Relaxed surfaces of MnScGaS4 (Pnma)

Miller indices refer to the conventional cell with roughly a = 12.9 Å, b = 7.4 Å, c = 6.1 Å. A slab's termination, or an adsorbate's site, needn't be the most stable one. Unless it was free, the lattice is the bulk crystal's, which may come from another functional.

A (121) slab (16 Ga, 16 Mn, 64 S and 16 Sc atoms), relaxed in r2SCAN:
112
Lattice="14.2439 0 0 5.2056 13.2147 0 0 0 27.5165" pbc="T T F"
S 7.75 4.26 7.503
S 1.269 0.957 7.795
S 17.017 12.838 7.936
S 8.087 0.655 8.068
S 11.008 9.623 8.394
S 3.639 9.16 8.513
S 14.462 10.249 8.797
Sc 12.532 11.618 8.8
Ga 13.707 0.445 8.927
Ga 7.276 2.605 8.927
S 7.236 10.435 9.016
Sc 9.261 5.104 9.129
Mn 10.302 1.114 9.175
Ga 2.849 7.231 9.2
Mn 2.886 1.548 9.331
Mn 5.84 8.323 9.342
Mn 12.978 8.382 9.31
S 4.612 5.945 9.353
S 11.764 5.856 9.433
S 14.955 6.722 9.505
S 8.142 7.228 9.643
Ga 9.118 9.352 9.605
Sc 16.697 11.086 9.719
S 12.606 2.282 9.983
S 5.24 2.398 10.004
Sc 13.869 4.394 10.154
S 9.041 3.065 10.489
S 1.963 3.5 10.609
S 18.872 12.186 10.792
S 11.767 12.098 11.095
S 15.497 12.953 11.167
S 2.91 0.093 11.324
Sc 4.293 4.482 11.39
Sc 6.842 11.063 11.424
Ga 11.741 6.365 11.695
S 12.654 8.451 11.753
S 5.745 8.741 11.754
S 9.128 9.709 11.908
S 16.303 9.62 12.023
Mn 12.395 0.783 12.075
Mn 5.195 0.912 12.135
Mn 14.959 7.429 12.17
Mn 7.845 7.463 12.204
Ga 13.589 12.844 12.31
Ga 2.067 1.958 12.357
S 6.59 5.078 12.455
S 13.569 5.182 12.48
S 2.943 6.294 12.723
S 9.839 6.008 12.778
Ga 3.825 8.399 12.821
Sc 8.733 3.626 13.004
Sc 11.361 10.344 12.959
S 7.434 1.461 13.258
S 14.38 1.618 13.399
S 3.912 2.745 13.409
S 11.081 2.646 13.499
S 13.574 11.323 14.017
S 6.499 11.225 14.108
S 10.275 12.352 14.118
S 17.222 12.508 14.258
Sc 15.923 10.344 14.512
Sc 13.295 3.625 14.557
Ga 6.587 5.57 14.695
S 14.816 7.962 14.739
S 7.468 7.676 14.794
S 11.086 8.788 15.037
S 3.822 8.891 15.062
Ga 11.066 1.126 15.207
Ga 8.345 12.012 15.159
Mn 2.566 6.507 15.312
Mn 9.696 6.54 15.346
Mn 5.216 13.057 15.382
Mn 12.26 13.187 15.441
S 8.352 4.35 15.493
S 15.527 4.26 15.609
S 4.666 5.228 15.762
S 12.002 5.518 15.764
Ga 12.914 7.605 15.821
Sc 3.569 2.906 16.092
Sc 6.119 9.488 16.127
S 2.296 0.662 16.192
S 9.158 1.016 16.349
S 12.888 1.871 16.421
S 5.783 1.784 16.724
S 8.448 10.469 16.908
S 15.615 10.905 17.027
Sc 10.787 9.576 17.362
S 5.171 11.571 17.512
S 12.05 11.687 17.533
Sc 7.958 2.883 17.798
Ga 15.537 4.617 17.912
S 16.514 6.742 17.874
S 9.7 7.248 18.012
S 12.891 8.113 18.084
Mn 4.571 5.647 18.175
Mn 11.678 5.587 18.207
S 5.8 8.025 18.163
Mn 7.525 12.421 18.185
Ga 7.562 6.739 18.317
Mn 14.354 12.856 18.341
Sc 15.394 8.866 18.387
S 3.175 3.534 18.5
Ga 5.743 0.31 18.59
Ga 17.379 11.365 18.589
Sc 12.123 2.351 18.717
S 10.193 3.721 18.719
S 6.773 4.81 19.004
S 13.647 4.347 19.123
S 11.363 0.1 19.449
S 7.638 1.132 19.581
S 9.142 13.013 19.722
S 16.906 9.71 20.013

A (100) slab (4 Ga, 4 Mn, 16 S and 4 Sc atoms), relaxed in r2SCAN with the first 11 atoms held:
28
Lattice="6.0889 0 0 0 7.3887 0 0 0 27.502" pbc="T T F"
Sc 3.024 5.542 11.774
S 4.555 0.083 12.608
S 4.555 3.611 12.608
S 1.276 1.847 13.614
Ga 3.503 1.847 13.636
S 1.562 5.542 13.866
Mn 0 0 14.772
Mn 0 3.694 14.772
S 4.527 1.847 15.678
Ga 2.586 5.542 15.908
S 4.813 5.542 15.93
S 1.879 5.541 7.497
Mn 3.207 3.764 8.705
Mn 3.208 7.318 8.706
S 4.568 1.847 9.04
Ga 0.692 5.541 9.399
S 4.555 5.541 9.645
S 1.55 3.745 10.565
S 1.55 7.337 10.565
Sc 5.927 1.847 11.247
S 1.586 3.794 16.976
S 1.586 7.29 16.977
Sc 3.115 1.847 17.98
Sc 6.042 5.541 18.04
S 4.728 0.069 19.061
S 4.727 3.626 19.06
Ga 5.999 1.847 19.432
S 1.909 1.849 20.137

A (201) slab (12 Ga, 12 Mn, 48 S and 12 Sc atoms), relaxed in r2SCAN:
84
Lattice="7.3887 0 0 0 17.6904 0 0 0 29.1209" pbc="T T F"
S 5.571 15.171 7.4
S 2.035 2.089 7.731
S 5.537 11.348 8.445
S 5.56 2.151 8.454
Mn 0.256 3.289 8.47
Sc 5.593 17.289 8.539
Ga 5.556 13.548 8.912
Ga 1.953 0.943 9.574
S 7.32 8.316 9.739
S 3.68 8.353 9.722
S 0.241 17.044 9.873
S 3.573 17.014 9.908
Mn 3.918 10.792 10.227
Mn 7.125 10.759 10.229
S 7.221 4.703 10.371
S 3.759 4.8 10.443
Ga 5.371 3.231 10.485
Sc 5.461 6.797 10.479
S 3.776 13.509 10.494
S 7.311 13.516 10.508
Sc 1.855 15.122 10.46
Ga 1.81 8.294 11.007
S 1.855 1.793 11.724
S 1.824 10.525 11.715
Sc 1.873 4.359 12.095
S 5.523 10.928 12.061
S 5.524 1.805 12.239
Mn 0.009 0.147 12.363
Mn 3.683 0.132 12.41
Sc 5.537 13.479 12.432
S 1.846 16.054 12.723
S 1.801 6.835 12.758
S 5.549 16.011 12.764
S 5.501 7.176 12.912
Ga 5.514 9.352 13.617
S 0.039 4.145 14.086
S 3.613 4.146 14.104
S 0.086 12.959 14.147
S 3.604 12.945 14.167
Ga 1.854 14.413 14.232
Sc 1.834 10.98 14.303
Mn 7.347 6.743 14.563
Mn 3.652 6.759 14.558
Sc 5.528 2.522 14.818
Ga 5.548 16.78 14.889
S 3.781 0.543 14.974
S 7.298 0.557 14.955
S 3.734 9.357 15.035
S 7.307 9.356 15.017
Ga 1.82 4.15 15.504
S 1.807 6.326 16.209
S 5.496 6.667 16.363
S 5.54 15.139 16.398
S 1.854 15.181 16.357
Sc 1.843 0.023 16.689
Mn 7.377 13.37 16.711
Mn 3.703 13.355 16.759
S 1.829 11.697 16.882
Sc 5.567 9.143 17.026
S 1.828 2.575 17.06
S 5.518 2.977 17.406
S 5.549 11.709 17.397
Ga 5.504 5.209 18.114
Sc 1.767 6.705 18.642
Ga 1.677 10.271 18.636
S 0.082 17.684 18.627
S 3.617 17.677 18.613
S 0.064 8.702 18.679
S 3.527 8.799 18.75
Sc 5.549 16.071 18.661
Mn 0.224 2.711 18.894
Mn 3.431 2.743 18.892
S 3.936 14.148 19.249
S 7.267 14.178 19.213
S 7.375 5.15 19.399
S 3.626 5.186 19.382
Ga 5.647 12.559 19.547
Ga 1.861 17.645 20.209
Sc 1.898 13.904 20.582
S 1.843 2.155 20.676
Mn 3.949 10.213 20.651
S 1.865 11.351 20.667
S 5.73 11.411 21.389
S 1.877 16.022 21.721

A (110) slab (8 Ga, 8 Mn, 32 S and 8 Sc atoms), relaxed in r2SCAN:
56
Lattice="6.0889 0 0 0 14.8069 0 0 0 28.6032" pbc="T T F"
S 1.932 7.26 7.739
S 5.125 9.253 8.297
S 4.565 2.116 8.366
S 4.454 13.079 8.549
Ga 3.075 8.742 8.781
Sc 5.593 0.346 9.534
Mn 5.81 11.265 9.58
Mn 3.051 3.237 9.661
Sc 0.427 7.556 9.659
S 1.453 5.256 10.398
S 1.182 13.101 10.392
S 1.759 9.525 10.458
Ga 3.403 13.05 10.538
S 1.383 1.76 10.755
Ga 0.402 3.641 11.603
S 4.632 7.504 11.588
S 4.489 11.321 11.663
S 4.404 14.779 11.731
S 4.263 3.624 11.755
Mn 2.969 5.582 12.542
Sc 3.135 9.445 12.663
Mn 0.025 13.009 12.655
Sc 2.893 1.697 12.902
S 1.762 7.48 13.637
S 1.433 3.721 13.666
Ga 5.622 7.439 13.673
S 1.561 11.167 13.838
S 1.482 14.656 13.935
S 4.526 5.711 14.668
S 4.606 9.2 14.766
S 4.477 1.839 14.937
Ga 2.577 12.928 14.93
S 4.806 12.887 14.967
Sc 5.938 3.863 15.701
Mn 3.07 7.358 15.948
Sc 0.09 10.921 15.94
Mn 6.014 14.785 16.061
S 1.219 1.936 16.849
S 1.359 5.588 16.872
S 1.444 9.046 16.941
Ga 3.447 1.919 17
S 1.587 12.863 17.016
S 4.428 3.8 17.848
Ga 0.359 7.317 18.065
S 4.803 10.842 18.145
S 4.498 0.304 18.205
S 4.227 7.266 18.211
Mn 0.006 2.323 18.942
Sc 3.471 12.811 18.945
Mn 2.765 9.101 19.023
Sc 2.549 5.214 19.069
Ga 0.031 11.625 19.822
S 1.41 7.288 20.054
S 1.521 3.444 20.237
S 2.08 11.113 20.307
S 4.976 13.107 20.864
